Relaxed structures from a DFT study of Si on Mo's site at the 1/2⟨111⟩ 71° mixed dislocation in Mo (Im-3m)

They can include metastable forms and reference structures, such as a clean host or a free molecule. Learned potentials proposed many of the starting structures, and made any amorphous part.

The defect in the dipole's cell (Mo608Si), relaxed in PBEsol with the first 426 atoms held:
609
Lattice="37.2058 0 -0.4518 1.2365 31.0146 0.4354 0 0 8.1315" pbc="T T T"
Mo 36.503 13.11 -0.17
Mo 32.739 15.192 -0.154
Mo 25.064 1.937 -0.149
Mo 32.927 1.933 -0.083
Mo 28.993 4.07 -0.117
Mo 36.82 4.25 -0.085
Mo 21.181 4.267 -0.144
Mo 25.13 6.333 -0.12
Mo 32.86 6.316 -0.112
Mo 17.371 6.608 -0.111
Mo 28.992 8.49 -0.117
Mo 36.648 8.634 -0.127
Mo 21.357 8.67 -0.1
Mo 32.789 10.741 -0.128
Mo 25.204 10.775 -0.101
Mo 28.992 12.929 -0.115
Mo 21.506 13.174 -0.055
Mo 25.257 15.262 -0.067
Mo 13.905 9.036 0.001
Mo 17.725 11.089 -0.047
Mo 21.602 17.72 0.013
Mo 25.364 19.785 -0.009
Mo 10.41 11.468 0.111
Mo 25.914 24.302 0.098
Mo 22.092 26.64 0.133
Mo 6.924 9.01 0.228
Mo 2.95 15.581 0.2
Mo 26.207 28.594 0.22
Mo 22.271 30.952 0.219
Mo 3.434 6.584 0.337
Mo 3.089 11.046 0.273
Mo 30.236 26.26 0.323
Mo 30.23 30.675 0.32
Mo 3.693 2.279 0.429
Mo 7.634 4.643 0.438
Mo 34.261 28.602 0.422
Mo 38.205 30.953 0.424
Mo 34.562 24.32 0.545
Mo 11.747 2.535 0.604
Mo 19.779 2.158 0.719
Mo 15.888 4.507 0.737
Mo 11.963 6.821 0.708
Mo 35.222 15.301 0.719
Mo 35.098 19.82 0.652
Mo 31.366 21.813 0.748
Mo 27.685 1.873 0.775
Mo 35.569 2.031 0.842
Mo 31.592 4.093 0.797
Mo 23.794 4.17 0.767
Mo 27.705 6.286 0.785
Mo 35.445 6.386 0.794
Mo 19.969 6.503 0.786
Mo 31.546 8.502 0.784
Mo 23.896 8.584 0.795
Mo 16.336 8.886 0.841
Mo 27.727 10.72 0.792
Mo 35.31 10.815 0.764
Mo 20.198 10.967 0.831
Mo 31.505 12.939 0.774
Mo 23.987 13.062 0.827
Mo 27.742 15.172 0.808
Mo 31.481 17.376 0.753
Mo 27.792 19.628 0.838
Mo 20.321 15.509 0.894
Mo 24.059 17.587 0.887
Mo 24.305 22.133 0.948
Mo 9.275 9.206 1.041
Mo 12.848 11.391 0.952
Mo 1.182 26.657 0.961
Mo 5.542 11.198 1.137
Mo 1.664 17.777 1.082
Mo 28.678 24.198 1.081
Mo 24.753 26.512 1.052
Mo 20.862 28.861 1.069
Mo 24.936 30.825 1.146
Mo 6.079 6.699 1.244
Mo 1.978 8.735 1.219
Mo 1.771 13.242 1.159
Mo 28.894 28.484 1.185
Mo 2.253 4.361 1.279
Mo 32.871 30.719 1.268
Mo 2.436 0.066 1.365
Mo 6.379 2.417 1.367
Mo 33.007 26.376 1.351
Mo 36.948 28.74 1.36
Mo 10.405 4.759 1.465
Mo 37.551 19.973 1.516
Mo 37.207 24.435 1.452
Mo 18.37 0.067 1.57
Mo 22.428 2.039 1.639
Mo 14.434 2.425 1.569
Mo 37.691 15.438 1.589
Mo 33.953 17.482 1.607
Mo 33.717 22.009 1.561
Mo 30.302 1.872 1.702
Mo 26.396 4.1 1.68
Mo 34.199 4.157 1.712
Mo 18.549 4.379 1.656
Mo 30.28 6.28 1.691
Mo 22.553 6.41 1.687
Mo 14.726 6.717 1.691
Mo 26.442 8.519 1.693
Mo 34.1 8.553 1.686
Mo 18.83 8.77 1.719
Mo 30.258 10.707 1.687
Mo 22.694 10.862 1.719
Mo 26.483 12.975 1.71
Mo 34.012 13.005 1.66
Mo 30.241 15.144 1.683
Mo 30.231 19.551 1.678
Mo 15.277 11.234 1.798
Mo 19.039 13.299 1.776
Mo 22.786 15.382 1.77
Mo 26.517 17.452 1.752
Mo 22.916 19.93 1.836
Mo 26.736 21.983 1.788
Mo 11.562 9.219 1.891
Mo 23.269 24.411 1.9
Mo 7.973 11.368 1.982
Mo 4.231 13.387 2.03
Mo 27.464 26.366 2.005
Mo 23.527 28.731 1.992
Mo 0.83 6.478 2.149
Mo 4.482 8.855 2.097
Mo 0.609 10.919 2.105
Mo 27.591 30.718 2.084
Mo 1.02 2.149 2.216
Mo 4.919 4.491 2.198
Mo 8.834 6.815 2.218
Mo 31.571 28.487 2.169
Mo 35.532 30.827 2.206
Mo 9.07 2.532 2.331
Mo 31.807 24.203 2.282
Mo 35.722 26.528 2.302
Mo 36.159 22.164 2.403
Mo 17.114 2.289 2.507
Mo 13.177 4.653 2.495
Mo 36.503 13.11 2.54
Mo 36.41 17.632 2.47
Mo 32.668 19.651 2.517
Mo 25.064 1.937 2.562
Mo 32.927 1.933 2.628
Mo 28.993 4.07 2.593
Mo 36.82 4.25 2.625
Mo 21.181 4.267 2.567
Mo 25.13 6.333 2.59
Mo 32.86 6.316 2.599
Mo 17.371 6.608 2.6
Mo 28.992 8.49 2.594
Mo 36.648 8.634 2.584
Mo 21.357 8.67 2.61
Mo 32.789 10.741 2.583
Mo 25.204 10.775 2.61
Mo 28.992 12.929 2.596
Mo 32.739 15.192 2.556
Mo 25.257 15.262 2.644
Mo 28.991 17.365 2.607
Mo 29.079 21.8 2.609
Mo 13.905 9.036 2.712
Mo 17.725 11.089 2.663
Mo 21.506 13.174 2.656
Mo 21.602 17.72 2.723
Mo 25.364 19.785 2.702
Mo 2.414 28.87 2.735
Mo 10.41 11.467 2.822
Mo 25.915 24.302 2.808
Mo 22.092 26.64 2.843
Mo 6.924 9.01 2.939
Mo 2.95 15.581 2.911
Mo 26.207 28.594 2.931
Mo 22.271 30.952 2.93
Mo 3.434 6.584 3.047
Mo 3.089 11.046 2.983
Mo 30.236 26.26 3.034
Mo 30.23 30.675 3.031
Mo 3.693 2.279 3.139
Mo 7.634 4.643 3.148
Mo 34.261 28.602 3.132
Mo 38.205 30.953 3.135
Mo 11.747 2.535 3.315
Mo 34.562 24.32 3.256
Mo 19.779 2.158 3.43
Mo 15.888 4.507 3.448
Mo 11.963 6.821 3.419
Mo 35.222 15.301 3.429
Mo 35.098 19.82 3.363
Mo 27.685 1.873 3.485
Mo 31.592 4.093 3.508
Mo 23.794 4.17 3.477
Mo 27.705 6.286 3.495
Mo 35.445 6.386 3.505
Mo 19.969 6.503 3.497
Mo 31.546 8.502 3.495
Mo 23.896 8.584 3.505
Mo 27.727 10.72 3.502
Mo 35.31 10.815 3.475
Mo 20.198 10.967 3.542
Mo 31.505 12.939 3.485
Mo 23.987 13.062 3.537
Mo 27.742 15.172 3.518
Mo 31.481 17.376 3.464
Mo 27.792 19.628 3.548
Mo 31.366 21.813 3.458
Mo 35.569 2.031 3.553
Mo 16.336 8.886 3.552
Mo 20.321 15.509 3.605
Mo 24.059 17.587 3.598
Mo 12.848 11.391 3.662
Mo 24.305 22.133 3.658
Mo 1.182 26.657 3.671
Mo 9.274 9.205 3.752
Mo 5.542 11.198 3.848
Mo 1.664 17.777 3.792
Mo 28.677 24.197 3.791
Mo 24.753 26.512 3.762
Mo 20.862 28.861 3.78
Mo 1.978 8.735 3.929
Mo 1.771 13.242 3.869
Mo 28.894 28.484 3.895
Mo 24.936 30.825 3.857
Mo 2.253 4.361 3.99
Mo 6.079 6.699 3.954
Mo 32.871 30.719 3.978
Mo 2.436 0.066 4.075
Mo 6.379 2.417 4.078
Mo 33.007 26.376 4.062
Mo 36.948 28.74 4.071
Mo 10.405 4.759 4.176
Mo 37.551 19.973 4.227
Mo 37.207 24.435 4.163
Mo 18.37 0.067 4.28
Mo 22.428 2.039 4.349
Mo 14.434 2.425 4.279
Mo 37.691 15.438 4.299
Mo 33.953 17.482 4.318
Mo 33.717 22.009 4.271
Mo 30.302 1.872 4.413
Mo 26.396 4.1 4.39
Mo 34.199 4.157 4.423
Mo 18.549 4.379 4.367
Mo 30.28 6.28 4.402
Mo 22.553 6.41 4.398
Mo 14.726 6.717 4.402
Mo 26.442 8.519 4.404
Mo 34.1 8.553 4.396
Mo 18.83 8.77 4.429
Mo 30.258 10.707 4.397
Mo 22.694 10.862 4.429
Mo 26.483 12.975 4.42
Mo 34.012 13.005 4.37
Mo 30.241 15.144 4.393
Mo 30.231 19.551 4.388
Mo 15.277 11.234 4.509
Mo 19.039 13.299 4.487
Mo 22.786 15.382 4.48
Mo 26.517 17.452 4.462
Mo 22.916 19.93 4.547
Mo 26.736 21.983 4.498
Mo 11.562 9.219 4.602
Mo 23.269 24.411 4.61
Mo 7.973 11.368 4.693
Mo 4.231 13.387 4.741
Mo 27.464 26.366 4.715
Mo 23.527 28.731 4.703
Mo 4.482 8.855 4.808
Mo 0.609 10.919 4.816
Mo 27.591 30.718 4.794
Mo 1.02 2.149 4.926
Mo 4.919 4.491 4.909
Mo 0.83 6.478 4.86
Mo 8.834 6.815 4.928
Mo 31.571 28.487 4.879
Mo 35.532 30.827 4.917
Mo 9.07 2.532 5.041
Mo 31.806 24.204 4.992
Mo 35.722 26.528 5.012
Mo 36.159 22.164 5.113
Mo 17.114 2.289 5.218
Mo 13.177 4.653 5.205
Mo 36.41 17.632 5.18
Mo 32.668 19.651 5.228
Mo 25.064 1.937 5.272
Mo 32.927 1.933 5.338
Mo 28.993 4.07 5.304
Mo 36.82 4.25 5.336
Mo 21.181 4.267 5.277
Mo 25.13 6.333 5.301
Mo 32.86 6.316 5.309
Mo 17.371 6.608 5.31
Mo 28.992 8.49 5.304
Mo 36.648 8.634 5.294
Mo 21.357 8.67 5.321
Mo 32.788 10.741 5.293
Mo 25.204 10.775 5.32
Mo 28.992 12.929 5.307
Mo 36.503 13.11 5.251
Mo 32.739 15.192 5.267
Mo 28.991 17.365 5.318
Mo 29.079 21.8 5.319
Mo 13.905 9.036 5.422
Mo 17.725 11.089 5.374
Mo 21.506 13.174 5.366
Mo 25.257 15.262 5.354
Mo 21.602 17.721 5.434
Mo 25.364 19.785 5.412
Mo 2.414 28.87 5.445
Mo 10.41 11.467 5.532
Mo 25.914 24.302 5.519
Mo 6.924 9.01 5.649
Mo 2.95 15.581 5.621
Mo 22.092 26.64 5.554
Mo 26.207 28.594 5.641
Mo 22.271 30.952 5.64
Mo 3.089 11.046 5.694
Mo 30.235 26.26 5.744
Mo 30.23 30.675 5.741
Mo 3.693 2.279 5.85
Mo 3.434 6.584 5.758
Mo 34.261 28.602 5.843
Mo 38.205 30.953 5.845
Mo 7.634 4.642 5.859
Mo 11.747 2.535 6.025
Mo 34.561 24.32 5.966
Mo 19.779 2.158 6.14
Mo 11.963 6.821 6.129
Mo 35.222 15.301 6.14
Mo 35.098 19.82 6.073
Mo 27.685 1.873 6.196
Mo 31.592 4.093 6.218
Mo 23.794 4.17 6.188
Mo 15.888 4.507 6.158
Mo 27.705 6.286 6.206
Mo 35.445 6.386 6.215
Mo 19.969 6.503 6.207
Mo 31.546 8.502 6.205
Mo 23.896 8.584 6.216
Mo 27.727 10.72 6.213
Mo 35.31 10.815 6.185
Mo 31.505 12.939 6.195
Mo 23.987 13.062 6.248
Mo 27.742 15.172 6.229
Mo 31.481 17.376 6.174
Mo 31.366 21.813 6.169
Mo 35.569 2.031 6.263
Mo 16.336 8.886 6.262
Mo 20.198 10.967 6.252
Mo 20.321 15.509 6.315
Mo 24.059 17.587 6.308
Mo 27.792 19.628 6.259
Mo 12.848 11.39 6.373
Mo 24.305 22.133 6.369
Mo 1.182 26.657 6.382
Mo 9.274 9.206 6.463
Mo 1.664 17.777 6.503
Mo 28.677 24.197 6.502
Mo 24.753 26.512 6.473
Mo 20.862 28.861 6.49
Mo 1.978 8.735 6.64
Mo 5.542 11.198 6.558
Mo 1.771 13.242 6.58
Mo 28.894 28.484 6.606
Mo 24.936 30.826 6.567
Mo 2.253 4.361 6.7
Mo 6.079 6.699 6.665
Mo 32.871 30.719 6.689
Mo 2.436 0.066 6.786
Mo 6.379 2.417 6.789
Mo 33.007 26.376 6.772
Mo 36.948 28.74 6.781
Mo 10.405 4.758 6.887
Mo 37.551 19.973 6.937
Mo 37.207 24.435 6.873
Mo 18.37 0.067 6.991
Mo 14.434 2.425 6.99
Mo 37.691 15.438 7.009
Mo 33.953 17.482 7.028
Mo 33.717 22.009 6.981
Mo 30.302 1.872 7.124
Mo 22.428 2.039 7.06
Mo 26.396 4.1 7.101
Mo 34.199 4.157 7.134
Mo 18.549 4.379 7.078
Mo 30.28 6.28 7.113
Mo 22.553 6.41 7.109
Mo 14.726 6.717 7.113
Mo 26.442 8.519 7.115
Mo 34.1 8.553 7.107
Mo 18.83 8.77 7.14
Mo 30.258 10.707 7.108
Mo 22.694 10.862 7.14
Mo 26.483 12.975 7.131
Mo 34.012 13.005 7.081
Mo 30.241 15.144 7.104
Mo 30.231 19.551 7.098
Mo 15.277 11.234 7.22
Mo 19.039 13.299 7.198
Mo 22.786 15.382 7.191
Mo 26.517 17.452 7.172
Mo 26.736 21.983 7.208
Mo 11.562 9.219 7.313
Mo 22.916 19.93 7.257
Mo 23.269 24.411 7.32
Mo 7.973 11.368 7.404
Mo 27.464 26.366 7.425
Mo 23.527 28.731 7.413
Mo 4.482 8.855 7.519
Mo 0.609 10.919 7.527
Mo 4.231 13.387 7.452
Mo 27.591 30.718 7.504
Mo 1.02 2.149 7.637
Mo 4.919 4.491 7.62
Mo 0.83 6.478 7.571
Mo 8.834 6.815 7.639
Mo 31.571 28.487 7.589
Mo 35.532 30.827 7.627
Mo 31.807 24.204 7.702
Mo 35.722 26.528 7.722
Mo 9.07 2.532 7.752
Mo 36.159 22.164 7.823
Mo 17.114 2.289 7.929
Mo 13.177 4.653 7.916
Mo 36.41 17.632 7.89
Mo 32.668 19.651 7.938
Mo 28.991 17.365 8.028
Mo 29.078 21.8 8.029
Mo 2.414 28.87 8.156
Mo 14.124 13.568 0.037
Mo 17.854 15.638 0.018
Mo 10.4 15.877 0.106
Mo 21.808 22.249 0.071
Mo 6.689 13.538 0.183
Mo 7.77 0.298 0.522
Mo 15.706 0.194 0.642
Mo 16.582 13.432 0.901
Mo 5.074 28.986 0.947
Mo 9.16 13.644 1.036
Mo 12.899 15.85 0.979
Mo 16.652 17.959 0.961
Mo 9.138 18.083 1.014
Mo 20.442 20.053 0.958
Mo 5.335 20.207 1.023
Mo 12.914 20.295 0.991
Mo 1.456 22.284 1.021
Mo 16.741 22.434 0.994
Mo 9.093 22.514 0.998
Mo 20.67 24.515 1.003
Mo 5.201 24.631 0.993
Mo 12.937 24.732 0.997
Mo 16.842 26.846 1.02
Mo 9.053 26.921 0.992
Mo 12.956 29.14 1.012
Mo 5.42 15.719 1.071
Mo 10.411 0.342 1.468
Mo 19.134 17.846 1.843
Mo 11.65 13.655 1.892
Mo 7.905 15.831 1.944
Mo 15.382 15.762 1.854
Mo 11.65 18.091 1.903
Mo 15.436 20.244 1.89
Mo 7.854 20.278 1.916
Mo 19.278 22.349 1.89
Mo 4 22.385 1.913
Si 11.649 22.529 1.906
Mo 7.783 24.702 1.9
Mo 15.509 24.685 1.908
Mo 3.823 26.768 1.873
Mo 19.458 26.751 1.932
Mo 11.649 26.946 1.905
Mo 7.719 29.081 1.874
Mo 15.574 29.076 1.934
Mo 4.14 17.909 1.959
Mo 5.109 0.193 2.294
Mo 13.05 0.299 2.415
Mo 14.124 13.569 2.747
Mo 17.854 15.638 2.728
Mo 10.4 15.879 2.817
Mo 6.633 18.017 2.84
Mo 14.157 18.046 2.789
Mo 2.828 20.101 2.845
Mo 17.944 20.16 2.781
Mo 10.384 20.309 2.819
Mo 21.812 22.249 2.781
Mo 6.546 22.465 2.812
Mo 14.202 22.496 2.811
Mo 2.607 24.54 2.801
Mo 18.084 24.607 2.812
Mo 10.359 24.739 2.812
Mo 6.447 26.859 2.788
Mo 14.242 26.913 2.818
Mo 10.34 29.142 2.797
Mo 6.688 13.535 2.893
Mo 18.211 28.979 2.859
Mo 7.77 0.299 3.233
Mo 15.704 0.191 3.352
Mo 16.581 13.434 3.611
Mo 9.16 13.643 3.747
Mo 12.898 15.849 3.691
Mo 16.652 17.959 3.673
Mo 9.139 18.085 3.725
Mo 20.443 20.052 3.668
Mo 5.335 20.206 3.734
Mo 12.9 20.323 3.692
Mo 1.459 22.284 3.731
Mo 16.739 22.436 3.705
Mo 9.128 22.516 3.697
Mo 20.671 24.515 3.713
Mo 5.201 24.631 3.704
Mo 12.918 24.702 3.695
Mo 16.844 26.847 3.731
Mo 9.055 26.92 3.703
Mo 5.073 28.987 3.657
Mo 12.955 29.141 3.723
Mo 5.42 15.719 3.781
Mo 10.411 0.341 4.18
Mo 11.649 13.656 4.604
Mo 15.383 15.76 4.566
Mo 19.133 17.847 4.555
Mo 11.65 18.093 4.614
Mo 15.434 20.245 4.6
Mo 7.856 20.278 4.627
Mo 19.284 22.349 4.603
Mo 3.998 22.385 4.624
Mo 11.648 22.527 4.626
Mo 7.784 24.7 4.611
Mo 15.508 24.683 4.619
Mo 3.824 26.768 4.585
Mo 19.458 26.75 4.643
Mo 11.648 26.944 4.616
Mo 7.715 29.086 4.585
Mo 15.574 29.078 4.646
Mo 7.902 15.826 4.656
Mo 4.141 17.909 4.67
Mo 5.111 0.19 5.004
Mo 13.05 0.302 5.124
Mo 17.856 15.637 5.438
Mo 14.124 13.566 5.457
Mo 10.399 15.881 5.525
Mo 6.635 18.018 5.548
Mo 14.151 18.057 5.494
Mo 17.943 20.162 5.49
Mo 10.384 20.311 5.525
Mo 21.808 22.249 5.491
Mo 6.558 22.465 5.517
Mo 14.199 22.498 5.519
Mo 2.604 24.542 5.51
Mo 18.082 24.606 5.521
Mo 10.361 24.737 5.521
Mo 6.449 26.86 5.496
Mo 14.235 26.904 5.522
Mo 10.34 29.139 5.506
Mo 6.689 13.538 5.603
Mo 2.826 20.099 5.554
Mo 18.214 28.979 5.568
Mo 7.77 0.301 5.944
Mo 15.704 0.191 6.063
Mo 16.581 13.433 6.322
Mo 12.899 15.853 6.403
Mo 16.648 17.961 6.384
Mo 9.144 18.093 6.441
Mo 20.443 20.051 6.381
Mo 5.336 20.209 6.446
Mo 12.913 20.298 6.416
Mo 1.46 22.284 6.443
Mo 16.729 22.435 6.422
Mo 9.096 22.515 6.422
Mo 20.673 24.516 6.426
Mo 5.203 24.629 6.416
Mo 12.935 24.73 6.42
Mo 16.84 26.846 6.443
Mo 9.059 26.912 6.419
Mo 5.071 28.987 6.369
Mo 12.955 29.138 6.435
Mo 9.16 13.642 6.459
Mo 5.418 15.718 6.493
Mo 10.411 0.341 6.889
Mo 11.65 13.656 7.312
Mo 15.384 15.756 7.274
Mo 19.133 17.846 7.264
Mo 11.649 18.093 7.323
Mo 15.435 20.244 7.31
Mo 7.856 20.279 7.337
Mo 19.28 22.35 7.311
Mo 3.993 22.385 7.333
Mo 11.649 22.528 7.316
Mo 7.784 24.7 7.32
Mo 15.508 24.683 7.329
Mo 3.823 26.767 7.294
Mo 11.649 26.944 7.326
Mo 7.718 29.082 7.294
Mo 7.904 15.83 7.364
Mo 4.14 17.91 7.379
Mo 19.457 26.751 7.352
Mo 15.577 29.082 7.354
Mo 5.111 0.19 7.715
Mo 13.05 0.3 7.836
Mo 14.155 18.05 8.211
Mo 17.945 20.159 8.202
Mo 10.399 20.338 8.25
Mo 6.548 22.466 8.233
Mo 14.166 22.499 8.243
Mo 2.606 24.54 8.222
Mo 18.084 24.608 8.233
Mo 10.378 24.71 8.245
Mo 6.445 26.86 8.208
Mo 14.24 26.913 8.238
Mo 10.34 29.143 8.218
Mo 6.632 18.016 8.26
Mo 2.827 20.101 8.267
Mo 18.212 28.979 8.28

The defect in the perfect supercell (Mo215Si), relaxed in PBEsol with the first 36 atoms held:
216
Lattice="20.444 0 -0.9035 11.4997 19.9182 0 0 0 8.1315" pbc="T T T"
Mo 7.667 8.853 0
Mo 11.5 11.066 0
Mo 23 13.279 0
Mo 19.166 15.492 0
Mo 10.222 8.853 0.904
Mo 6.389 11.066 0.904
Mo 17.889 13.279 0.904
Mo 21.722 15.492 0.904
Mo 8.944 6.639 1.807
Mo 8.944 11.066 1.807
Mo 20.444 13.279 1.807
Mo 20.444 17.705 1.807
Mo 7.667 8.853 2.711
Mo 11.5 11.066 2.711
Mo 23 13.279 2.711
Mo 19.166 15.492 2.711
Mo 10.222 8.853 3.614
Mo 6.389 11.066 3.614
Mo 17.889 13.279 3.614
Mo 21.722 15.492 3.614
Mo 8.944 6.639 4.518
Mo 8.944 11.066 4.518
Mo 20.444 13.279 4.518
Mo 20.444 17.705 4.518
Mo 7.667 8.853 5.421
Mo 11.5 11.066 5.421
Mo 23 13.279 5.421
Mo 19.166 15.492 5.421
Mo 10.222 8.853 6.325
Mo 6.389 11.066 6.325
Mo 17.889 13.279 6.325
Mo 21.722 15.492 6.325
Mo 8.944 6.639 7.228
Mo 8.944 11.066 7.228
Mo 20.444 13.279 7.228
Mo 20.444 17.705 7.228
Mo 7.665 0.001 0.001
Mo 15.335 0.001 0.003
Mo 3.83 2.214 -0.001
Mo 11.507 2.213 -0.001
Si 19.166 2.212 0
Mo 7.665 4.425 0.001
Mo 15.334 4.426 0.002
Mo 11.501 6.639 0
Mo 19.167 6.636 0.001
Mo 15.336 8.849 0.002
Mo 22.997 8.849 -0.002
Mo 19.167 11.063 0
Mo 7.666 13.281 0.002
Mo 15.334 13.276 0
Mo 11.499 15.497 0.001
Mo 26.836 15.497 0.003
Mo 15.329 17.707 -0.001
Mo 23.001 17.707 0
Mo 30.666 17.71 0
Mo 2.554 0.001 0.902
Mo 10.223 0.001 0.903
Mo 17.887 0 0.911
Mo 6.382 2.214 0.906
Mo 14.059 2.213 0.906
Mo 2.554 4.426 0.902
Mo 10.223 4.426 0.904
Mo 17.886 4.429 0.911
Mo 6.387 6.638 0.904
Mo 14.059 6.638 0.905
Mo 21.719 6.636 0.902
Mo 17.89 8.848 0.904
Mo 14.054 11.069 0.904
Mo 21.722 11.064 0.902
Mo 10.222 13.282 0.904
Mo 25.554 13.278 0.904
Mo 14.052 15.497 0.902
Mo 29.388 15.498 0.906
Mo 17.887 17.706 0.904
Mo 25.559 17.707 0.905
Mo 5.107 0.003 1.808
Mo 12.781 0.001 1.808
Mo 20.427 0.028 1.791
Mo 1.279 2.215 1.812
Mo 8.948 2.213 1.807
Mo 16.641 2.213 1.793
Mo 5.106 4.425 1.808
Mo 12.78 4.425 1.808
Mo 20.428 4.398 1.79
Mo 16.614 6.635 1.809
Mo 20.444 8.849 1.806
Mo 5.11 8.852 1.807
Mo 12.778 8.853 1.808
Mo 16.611 11.063 1.808
Mo 24.277 11.066 1.807
Mo 12.777 13.28 1.808
Mo 16.609 15.493 1.806
Mo 24.278 15.494 1.808
Mo 12.775 17.709 1.806
Mo 28.113 17.712 1.809
Mo 7.667 0.001 2.711
Mo 15.336 0.002 2.712
Mo 3.825 2.214 2.712
Mo 11.502 2.213 2.71
Mo 19.163 2.212 2.72
Mo 7.667 4.424 2.711
Mo 15.336 4.425 2.713
Mo 22.995 4.425 2.71
Mo 3.831 6.638 2.709
Mo 11.502 6.639 2.712
Mo 19.166 6.636 2.71
Mo 22.997 8.848 2.709
Mo 15.332 8.853 2.714
Mo 19.167 11.062 2.711
Mo 7.666 13.281 2.712
Mo 15.332 13.281 2.71
Mo 11.499 15.498 2.711
Mo 26.833 15.492 2.714
Mo 15.331 17.707 2.709
Mo 23.002 17.706 2.712
Mo 30.665 17.71 2.712
Mo 2.552 0.003 3.613
Mo 10.222 -0.001 3.613
Mo 17.889 0.002 3.62
Mo 6.39 2.213 3.616
Mo 14.072 2.213 3.61
Mo 10.221 4.427 3.613
Mo 17.889 4.426 3.619
Mo 6.387 6.638 3.615
Mo 14.062 6.637 3.614
Mo 21.715 6.627 3.606
Mo 17.889 8.846 3.613
Mo 14.057 11.066 3.615
Mo 21.722 11.066 3.612
Mo 10.22 13.283 3.615
Mo 25.557 13.281 3.615
Mo 14.053 15.495 3.613
Mo 29.387 15.5 3.613
Mo 17.887 17.707 3.615
Mo 25.561 17.709 3.614
Mo 5.105 0.004 4.516
Mo 12.782 0.004 4.52
Mo 1.277 2.213 4.519
Mo 8.944 2.213 4.518
Mo 16.611 2.215 4.517
Mo 5.106 4.423 4.516
Mo 12.783 4.422 4.52
Mo 20.444 4.425 4.513
Mo 16.62 6.625 4.524
Mo 24.271 6.636 4.518
Mo 20.445 8.845 4.519
Mo 5.112 8.853 4.515
Mo 12.776 8.853 4.52
Mo 16.612 11.067 4.519
Mo 24.276 11.064 4.517
Mo 12.776 13.278 4.516
Mo 16.612 15.492 4.515
Mo 24.277 15.492 4.52
Mo 12.768 17.72 4.512
Mo 28.117 17.719 4.526
Mo -0.001 0.002 5.417
Mo 7.667 -0.001 5.423
Mo 15.337 0.002 5.423
Mo 3.816 2.214 5.426
Mo 11.498 2.213 5.42
Mo 19.169 2.216 5.412
Mo 7.667 4.427 5.423
Mo 15.336 4.424 5.423
Mo 22.996 4.425 5.42
Mo 11.501 6.638 5.421
Mo 19.168 6.636 5.421
Mo 15.335 8.851 5.423
Mo 23 8.853 5.418
Mo 19.168 11.062 5.42
Mo 7.666 13.279 5.424
Mo 15.332 13.279 5.42
Mo 11.499 15.499 5.422
Mo 26.835 15.497 5.423
Mo 15.326 17.709 5.422
Mo 23.001 17.707 5.421
Mo 30.666 17.71 5.422
Mo 2.552 0.002 6.323
Mo 10.221 0.002 6.324
Mo 17.904 0.029 6.342
Mo 6.386 2.213 6.326
Mo 14.063 2.213 6.325
Mo 21.691 2.214 6.34
Mo 10.221 4.425 6.325
Mo 17.905 4.399 6.342
Mo 6.387 6.639 6.324
Mo 14.057 6.638 6.326
Mo 21.72 6.634 6.323
Mo 17.89 8.848 6.324
Mo 14.056 11.064 6.325
Mo 21.723 11.064 6.324
Mo 10.221 13.283 6.325
Mo 25.555 13.279 6.325
Mo 14.056 15.492 6.322
Mo 17.886 17.706 6.324
Mo 25.558 17.707 6.327
Mo 5.108 0.001 7.228
Mo 12.782 0.002 7.228
Mo 8.94 2.213 7.229
Mo 16.61 2.212 7.223
Mo 5.108 4.425 7.228
Mo 12.782 4.424 7.228
Mo 20.445 4.427 7.221
Mo 16.613 6.637 7.229
Mo 24.274 6.638 7.227
Mo 20.445 8.848 7.227
Mo 5.111 8.851 7.228
Mo 12.779 8.852 7.229
Mo 16.611 11.065 7.228
Mo 24.279 11.067 7.228
Mo 12.777 13.282 7.227
Mo 8.945 15.496 7.229
Mo 16.61 15.492 7.228
Mo 24.278 15.493 7.229
Mo 12.774 17.71 7.226
Mo 28.113 17.71 7.231
Mo 11.502 19.916 8.125
